Relaxed structures: Fm-3m Cu(111) on P-3m1 MgI2(0001)

19 cells of Cu(111) on 7 of MgI2(0001), with [2-53] along [5-4-10]; the film is strained by −0.1% and −0.1% in the plane and +0.1% along its normal. The learned potential PET-MAD placed the film on the substrate, for up to three pairs of terminations. DFT then relaxed up to 6 Å on each side of the interface, with the rest of the substrate held and the rest of the film rigid, and the same atoms of each slab alone.

The interface (Cu114I42Mg21), relaxed in r2SCAN+rVV10:
177
Lattice="-2.0777 10.7959 0 -8.3107 -7.1972 0 0 0 43.2" pbc="T T F"
I -8.313 -2.403 6.534
I -4.158 -2.403 6.534
I -6.236 1.196 6.534
I -2.08 1.196 6.534
I -8.313 4.794 6.534
I -4.158 4.794 6.534
I -2.081 8.393 6.534
Mg -6.238 -3.604 8.188
Mg -8.316 -0.006 8.188
Mg -4.16 -0.006 8.188
Mg -0.005 -0.006 8.188
Mg -6.238 3.593 8.188
Mg -2.083 3.593 8.188
Mg -4.16 7.192 8.188
I -8.316 -4.802 9.849
I -6.238 -1.204 9.849
I -2.083 -1.204 9.849
I -8.316 2.395 9.849
I -4.16 2.395 9.849
I -6.238 5.993 9.849
I -2.083 5.993 9.849
I -8.311 -2.399 13.369
I -4.155 -2.399 13.369
I -6.233 1.2 13.369
I -2.078 1.199 13.369
I -8.311 4.798 13.369
I -4.155 4.798 13.369
I -2.078 8.397 13.369
Mg -6.233 -3.599 15.034
Mg -8.311 0 15.034
Mg -4.155 0 15.034
Mg 0 0 15.034
Mg -6.233 3.599 15.034
Mg -2.078 3.599 15.034
Mg -4.155 7.197 15.034
I -8.311 -4.798 16.7
I -6.233 -1.199 16.7
I -2.078 -1.2 16.7
I -8.311 2.399 16.7
I -4.155 2.399 16.7
I -6.233 5.998 16.7
I -2.078 5.998 16.7
I -8.307 -2.408 20.142
I -4.145 -2.404 20.14
I -6.224 1.189 20.139
I -2.075 1.193 20.14
I -8.305 4.79 20.138
I -4.147 4.795 20.141
I -2.068 8.387 20.141
Mg -6.224 -3.608 21.795
Mg -8.298 -0.011 21.799
Mg -4.147 -0.009 21.803
Mg -10.38 3.589 21.794
Mg -6.225 3.591 21.794
Mg -2.073 3.587 21.802
Mg -4.147 7.193 21.802
I -8.308 -4.816 23.467
I -6.223 -1.22 23.469
I -2.059 -1.206 23.469
I -8.293 2.384 23.466
I -4.156 2.393 23.47
I -6.224 5.997 23.467
I -2.065 5.987 23.475
Cu -6.617 -4.644 26.537
Cu -8.476 -2.937 26.545
Cu -6.074 -2.184 26.512
Cu -3.67 -1.426 26.537
Cu -1.26 -0.666 26.51
Cu -7.932 -0.474 26.542
Cu -5.526 0.283 26.54
Cu -3.118 1.035 26.54
Cu -9.794 1.227 26.545
Cu -0.716 1.794 26.508
Cu -7.385 1.983 26.511
Cu -4.979 2.743 26.506
Cu -2.571 3.501 26.544
Cu -9.245 3.692 26.535
Cu -6.84 4.444 26.538
Cu -4.432 5.2 26.545
Cu -2.027 5.962 26.478
Cu -6.29 6.911 26.508
Cu -3.888 7.666 26.544
Cu -5.633 -3.578 28.545
Cu -9.359 -0.176 28.549
Cu -0.279 0.397 28.543
Cu -6.399 3.046 28.544
Cu -1.59 4.571 28.55
Cu -8.043 -4.34 28.561
Cu -7.489 -1.877 28.556
Cu -5.091 -1.118 28.557
Cu -2.682 -0.363 28.557
Cu -6.95 0.59 28.552
Cu -4.54 1.345 28.556
Cu -2.132 2.102 28.552
Cu -8.803 2.29 28.561
Cu -3.998 3.801 28.555
Cu -8.26 4.752 28.554
Cu -5.855 5.513 28.561
Cu -3.441 6.266 28.55
Cu -5.31 7.968 28.551
Cu -2.904 8.735 28.556
Cu -7.596 -5.734 30.592
Cu -7.047 -3.269 30.593
Cu -4.642 -2.512 30.593
Cu -2.239 -1.755 30.591
Cu -8.906 -1.564 30.591
Cu -6.502 -0.803 30.592
Cu -4.096 -0.048 30.595
Cu -1.689 0.71 30.592
Cu -8.363 0.895 30.593
Cu -5.956 1.656 30.591
Cu -3.547 2.413 30.591
Cu -1.145 3.175 30.593
Cu -7.81 3.363 30.592
Cu -5.409 4.117 30.593
Cu -3.004 4.875 30.591
Cu -7.27 5.825 30.591
Cu -4.858 6.581 30.592
Cu -2.455 7.34 30.593
Cu -1.909 9.802 30.592
Cu -6.617 -4.641 32.643
Cu -8.476 -2.936 32.643
Cu -6.07 -2.178 32.643
Cu -3.665 -1.421 32.643
Cu -1.259 -0.663 32.643
Cu -7.929 -0.474 32.643
Cu -5.524 0.284 32.643
Cu -3.118 1.041 32.643
Cu -9.788 1.231 32.643
Cu -0.712 1.799 32.643
Cu -7.383 1.988 32.643
Cu -4.977 2.746 32.643
Cu -2.571 3.504 32.643
Cu -9.242 3.693 32.643
Cu -6.836 4.451 32.643
Cu -4.43 5.208 32.643
Cu -2.024 5.966 32.643
Cu -6.289 6.913 32.643
Cu -3.883 7.67 32.643
Cu -8.034 -4.332 34.676
Cu -5.628 -3.574 34.676
Cu -7.487 -1.87 34.676
Cu -5.082 -1.112 34.676
Cu -2.676 -0.355 34.676
Cu -9.346 -0.165 34.676
Cu -0.27 0.403 34.676
Cu -6.941 0.592 34.676
Cu -4.535 1.35 34.676
Cu -2.129 2.108 34.676
Cu -8.8 2.297 34.676
Cu -6.394 3.055 34.676
Cu -3.988 3.812 34.676
Cu -1.582 4.57 34.676
Cu -8.253 4.759 34.676
Cu -5.847 5.517 34.676
Cu -3.441 6.274 34.676
Cu -5.3 7.979 34.676
Cu -2.895 8.737 34.676
Cu -7.596 -5.72 36.705
Cu -7.05 -3.258 36.705
Cu -4.644 -2.5 36.705
Cu -2.238 -1.743 36.705
Cu -8.909 -1.553 36.705
Cu -6.503 -0.796 36.705
Cu -4.097 -0.038 36.705
Cu -1.692 0.719 36.705
Cu -8.362 0.909 36.705
Cu -5.956 1.666 36.705
Cu -3.551 2.424 36.705
Cu -1.145 3.182 36.705
Cu -7.815 3.371 36.705
Cu -5.41 4.129 36.705
Cu -3.004 4.886 36.705
Cu -7.269 5.833 36.705
Cu -4.863 6.591 36.705
Cu -2.457 7.349 36.705
Cu -1.91 9.811 36.705

The strained slab of Fm-3m Cu(111) alone (Cu114), relaxed in r2SCAN+rVV10:
114
Lattice="-2.0777 10.7959 0 -8.3107 -7.1972 0 0 0 24" pbc="T T F"
Cu -6.622 -4.652 6.893
Cu -8.481 -2.947 6.893
Cu -6.075 -2.189 6.893
Cu -3.67 -1.432 6.893
Cu -1.264 -0.674 6.893
Cu -7.934 -0.485 6.893
Cu -5.529 0.273 6.893
Cu -3.123 1.03 6.893
Cu -9.793 1.22 6.893
Cu -0.717 1.788 6.893
Cu -7.388 1.977 6.893
Cu -4.982 2.735 6.893
Cu -2.576 3.493 6.893
Cu -9.247 3.682 6.893
Cu -6.841 4.439 6.893
Cu -4.435 5.197 6.893
Cu -2.03 5.955 6.893
Cu -6.294 6.902 6.893
Cu -3.889 7.659 6.893
Cu -8.043 -4.341 8.926
Cu -5.638 -3.584 8.926
Cu -7.497 -1.879 8.926
Cu -5.091 -1.122 8.926
Cu -2.685 -0.364 8.926
Cu -9.356 -0.175 8.926
Cu -0.28 0.394 8.926
Cu -6.95 0.583 8.926
Cu -4.544 1.341 8.926
Cu -2.139 2.098 8.926
Cu -8.809 2.288 8.926
Cu -6.403 3.045 8.926
Cu -3.998 3.803 8.926
Cu -1.592 4.561 8.926
Cu -8.262 4.75 8.926
Cu -5.856 5.508 8.926
Cu -3.451 6.265 8.926
Cu -5.31 7.97 8.926
Cu -2.904 8.727 8.926
Cu -7.599 -5.732 10.967
Cu -7.052 -3.27 10.967
Cu -4.646 -2.512 10.967
Cu -2.24 -1.755 10.967
Cu -8.911 -1.565 10.967
Cu -6.505 -0.808 10.967
Cu -4.099 -0.05 10.967
Cu -1.694 0.708 10.967
Cu -8.364 0.897 10.967
Cu -5.958 1.654 10.967
Cu -3.553 2.412 10.967
Cu -1.147 3.17 10.967
Cu -7.817 3.359 10.967
Cu -5.412 4.117 10.967
Cu -3.006 4.874 10.967
Cu -7.271 5.821 10.967
Cu -4.865 6.579 10.967
Cu -2.459 7.337 10.967
Cu -1.912 9.799 10.967
Cu -6.619 -4.649 13.015
Cu -8.478 -2.944 13.015
Cu -6.072 -2.187 13.015
Cu -3.667 -1.429 13.015
Cu -1.261 -0.671 13.015
Cu -7.931 -0.482 13.015
Cu -5.526 0.276 13.015
Cu -3.12 1.033 13.015
Cu -9.79 1.223 13.015
Cu -0.714 1.791 13.015
Cu -7.385 1.98 13.015
Cu -4.979 2.738 13.015
Cu -2.573 3.495 13.015
Cu -9.244 3.685 13.015
Cu -6.838 4.442 13.015
Cu -4.432 5.2 13.015
Cu -2.026 5.958 13.015
Cu -6.291 6.905 13.015
Cu -3.885 7.662 13.015
Cu -8.036 -4.34 15.048
Cu -5.63 -3.583 15.048
Cu -7.489 -1.878 15.048
Cu -5.084 -1.12 15.048
Cu -2.678 -0.363 15.048
Cu -9.348 -0.173 15.048
Cu -0.272 0.395 15.048
Cu -6.943 0.584 15.048
Cu -4.537 1.342 15.048
Cu -2.131 2.099 15.048
Cu -8.802 2.289 15.048
Cu -6.396 3.047 15.048
Cu -3.99 3.804 15.048
Cu -1.584 4.562 15.048
Cu -8.255 4.751 15.048
Cu -5.849 5.509 15.048
Cu -3.443 6.266 15.048
Cu -5.302 7.971 15.048
Cu -2.897 8.729 15.048
Cu -7.599 -5.728 17.077
Cu -7.052 -3.266 17.077
Cu -4.646 -2.508 17.077
Cu -2.24 -1.751 17.077
Cu -8.911 -1.561 17.077
Cu -6.505 -0.804 17.077
Cu -4.099 -0.046 17.077
Cu -1.694 0.711 17.077
Cu -8.364 0.901 17.077
Cu -5.958 1.658 17.077
Cu -3.553 2.416 17.077
Cu -1.147 3.174 17.077
Cu -7.817 3.363 17.077
Cu -5.412 4.12 17.077
Cu -3.006 4.878 17.077
Cu -7.271 5.825 17.077
Cu -4.865 6.583 17.077
Cu -2.459 7.34 17.077
Cu -1.912 9.803 17.077
